Relaxed surfaces of NbTi5C3 (C2/m)

Miller indices refer to the conventional cell with roughly a = 9.9 Å, b = 9.3 Å, c = 5.4 Å, beta = 100.4°. A slab's termination, or an adsorbate's site, needn't be the most stable one. Unless it was free, the lattice is the bulk crystal's, which may come from another functional.

A (100) slab (12 C, 4 Nb and 20 Ti atoms), relaxed in RPBE:
36
Lattice="5.3921 0 0 0 9.3533 0 0 0 22.0281" pbc="T T F"
Nb 1.8 0 7.442
Ti 4.505 1.564 7.462
Ti 1.793 3.115 7.46
Ti 4.501 4.677 7.459
Ti 1.793 6.238 7.46
Ti 4.505 7.789 7.462
C 2.699 4.677 8.521
C 0.015 0 8.565
C 2.7 1.579 8.561
C 0 3.126 8.554
C 0 6.228 8.554
C 2.7 7.775 8.561
Ti 3.592 3.138 9.735
Ti 0.906 4.677 9.736
Ti 3.592 6.216 9.735
Nb 3.618 0 9.791
Ti 0.898 1.588 9.755
Ti 0.898 7.765 9.755
Nb 2.687 4.677 12.237
Ti 0.008 0 12.292
Ti 2.713 1.539 12.294
Ti 0.015 3.088 12.273
Ti 0.015 6.265 12.273
Ti 2.713 7.814 12.294
C 3.606 0 13.507
C 0.913 1.551 13.474
C 3.605 3.098 13.467
C 0.898 4.677 13.463
C 3.605 6.255 13.467
C 0.913 7.802 13.474
Ti 1.804 0 14.569
Ti 4.512 1.562 14.568
Ti 1.8 3.112 14.566
Nb 4.506 4.677 14.586
Ti 1.8 6.241 14.566
Ti 4.512 7.792 14.568

A (100) slab with H added as an adsorbate (12 C, 1 H, 4 Nb and 20 Ti atoms), relaxed in RPBE with the first 18 atoms held:
37
Lattice="5.3921 0 0 0 9.3533 0 0 0 22.0281" pbc="T T F"
Nb 1.8 0 6.192
Ti 4.505 1.564 6.212
Ti 1.793 3.115 6.21
Ti 4.501 4.677 6.209
Ti 1.793 6.238 6.21
Ti 4.505 7.789 6.212
C 0.015 0 7.315
C 2.7 1.579 7.311
C 0 3.126 7.304
C 2.699 4.677 7.271
C 0 6.228 7.304
C 2.7 7.775 7.311
Nb 3.618 0 8.541
Ti 0.898 1.588 8.505
Ti 3.592 3.138 8.485
Ti 0.906 4.677 8.486
Ti 3.592 6.216 8.485
Ti 0.898 7.765 8.505
Ti 0.011 0 11.027
Ti 0.014 3.09 11.034
Nb 2.69 4.677 10.986
Ti 0.014 6.265 11.034
Ti 2.724 1.538 11.058
Ti 2.724 7.816 11.058
C 0.918 1.558 12.218
C 3.609 3.104 12.228
C 0.905 4.677 12.219
C 3.609 6.251 12.229
C 0.918 7.797 12.219
C 3.607 0.001 12.254
Ti 1.755 0.001 13.326
Ti 4.534 1.52 13.331
Ti 1.813 3.12 13.319
Nb 4.509 4.677 13.342
Ti 1.813 6.234 13.319
Ti 4.534 7.835 13.332
H 0.013 0.001 14.347

A (100) slab with H added as an adsorbate (12 C, 1 H, 4 Nb and 20 Ti atoms), relaxed in RPBE with the first 18 atoms held:
37
Lattice="5.3921 0 0 0 9.3533 0 0 0 22.0281" pbc="T T F"
Nb 1.8 0 6.192
Ti 4.505 1.564 6.212
Ti 1.793 3.115 6.21
Ti 4.501 4.677 6.209
Ti 1.793 6.238 6.21
Ti 4.505 7.789 6.212
C 0.015 0 7.315
C 2.7 1.579 7.311
C 0 3.126 7.304
C 2.699 4.677 7.271
C 0 6.228 7.304
C 2.7 7.775 7.311
Nb 3.618 0 8.541
Ti 0.898 1.588 8.505
Ti 3.592 3.138 8.485
Ti 0.906 4.677 8.486
Ti 3.592 6.216 8.485
Ti 0.898 7.765 8.505
Ti 0.009 0 11.043
Ti 0.013 3.091 11.033
Nb 2.693 4.677 10.969
Ti 0.013 6.262 11.033
Ti 2.707 1.537 11.052
Ti 2.707 7.817 11.052
C 0.909 1.544 12.23
C 3.601 3.091 12.217
C 0.909 4.677 12.193
C 3.601 6.262 12.217
C 0.909 7.809 12.23
C 3.607 0 12.264
Ti 1.798 0 13.327
Ti 4.522 1.555 13.323
Ti 1.804 3.145 13.319
Nb 4.473 4.677 13.335
Ti 1.804 6.208 13.319
Ti 4.522 7.798 13.323
H 2.685 4.677 14.352

A (100) slab with N added as an adsorbate (12 C, 1 N, 4 Nb and 20 Ti atoms), relaxed in RPBE with the first 18 atoms held:
37
Lattice="5.3921 0 0 0 9.3533 0 0 0 22.0281" pbc="T T F"
Nb 1.8 0 6.192
Ti 4.505 1.564 6.212
Ti 1.793 3.115 6.21
Ti 4.501 4.677 6.209
Ti 1.793 6.238 6.21
Ti 4.505 7.789 6.212
C 0.015 0 7.315
C 2.7 1.579 7.311
C 0 3.126 7.304
C 2.699 4.677 7.271
C 0 6.228 7.304
C 2.7 7.775 7.311
Nb 3.618 0 8.541
Ti 0.898 1.588 8.505
Ti 3.592 3.138 8.485
Ti 0.906 4.677 8.486
Ti 3.592 6.216 8.485
Ti 0.898 7.765 8.505
Ti 0.02 3.08 10.971
Nb 2.717 4.654 11.002
Ti 0.005 6.234 11.037
Ti 2.722 7.803 11.033
Ti 2.738 1.523 11.072
Ti 5.391 9.334 11.065
C 0.923 1.53 12.201
C 3.62 3.084 12.233
C 0.908 4.655 12.2
C 3.608 6.237 12.229
C 0.916 7.776 12.22
C 3.614 9.332 12.296
Ti 1.829 6.229 13.309
Ti 4.508 7.758 13.328
Ti 1.815 9.303 13.32
Ti 4.59 1.64 13.417
Ti 1.678 3.091 13.398
Nb 4.576 4.535 13.44
N 0.054 3.061 14.505

A (100) slab with N added as an adsorbate (12 C, 1 N, 4 Nb and 20 Ti atoms), relaxed in RPBE with the first 18 atoms held:
37
Lattice="5.3921 0 0 0 9.3533 0 0 0 22.0281" pbc="T T F"
Nb 1.8 0 6.192
Ti 4.505 1.564 6.212
Ti 1.793 3.115 6.21
Ti 4.501 4.677 6.209
Ti 1.793 6.238 6.21
Ti 4.505 7.789 6.212
C 0.015 0 7.315
C 2.7 1.579 7.311
C 0 3.126 7.304
C 2.699 4.677 7.271
C 0 6.228 7.304
C 2.7 7.775 7.311
Nb 3.618 0 8.541
Ti 0.898 1.588 8.505
Ti 3.592 3.138 8.485
Ti 0.906 4.677 8.486
Ti 3.592 6.216 8.485
Ti 0.898 7.765 8.505
Ti 0.021 0 10.97
Ti 0.004 3.087 11.041
Nb 2.694 4.677 10.974
Ti 0.004 6.266 11.041
Ti 2.746 1.541 11.074
Ti 2.746 7.812 11.074
C 0.923 1.554 12.199
C 0.902 4.677 12.204
C 0.923 7.799 12.199
C 3.614 0 12.255
C 3.616 3.093 12.256
C 3.616 6.26 12.256
Ti 1.812 3.133 13.315
Nb 4.513 4.677 13.346
Ti 1.812 6.22 13.315
Ti 1.668 0 13.389
Ti 4.591 1.43 13.422
Ti 4.591 7.924 13.422
N 0.044 0 14.469

A (100) slab with N added as an adsorbate (12 C, 1 N, 4 Nb and 20 Ti atoms), relaxed in RPBE with the first 18 atoms held:
37
Lattice="5.3921 0 0 0 9.3533 0 0 0 22.0281" pbc="T T F"
Nb 1.8 0 6.192
Ti 4.505 1.564 6.212
Ti 1.793 3.115 6.21
Ti 4.501 4.677 6.209
Ti 1.793 6.238 6.21
Ti 4.505 7.789 6.212
C 0.015 0 7.315
C 2.7 1.579 7.311
C 0 3.126 7.304
C 2.699 4.677 7.271
C 0 6.228 7.304
C 2.7 7.775 7.311
Nb 3.618 0 8.541
Ti 0.898 1.588 8.505
Ti 3.592 3.138 8.485
Ti 0.906 4.677 8.486
Ti 3.592 6.216 8.485
Ti 0.898 7.765 8.505
Nb 2.702 4.677 10.948
Ti 0.015 0 11.038
Ti 0.026 3.102 11.05
Ti 0.026 6.252 11.05
Ti 2.698 1.547 11.07
Ti 2.698 7.807 11.07
C 3.602 3.099 12.218
C 0.9 4.677 12.216
C 3.602 6.255 12.218
C 3.606 0 12.259
C 0.912 1.555 12.254
C 0.912 7.799 12.254
Ti 1.791 0 13.337
Ti 4.534 1.542 13.324
Ti 4.534 7.811 13.324
Ti 1.831 3.24 13.426
Nb 4.353 4.677 13.428
Ti 1.831 6.113 13.426
N 2.662 4.677 14.508
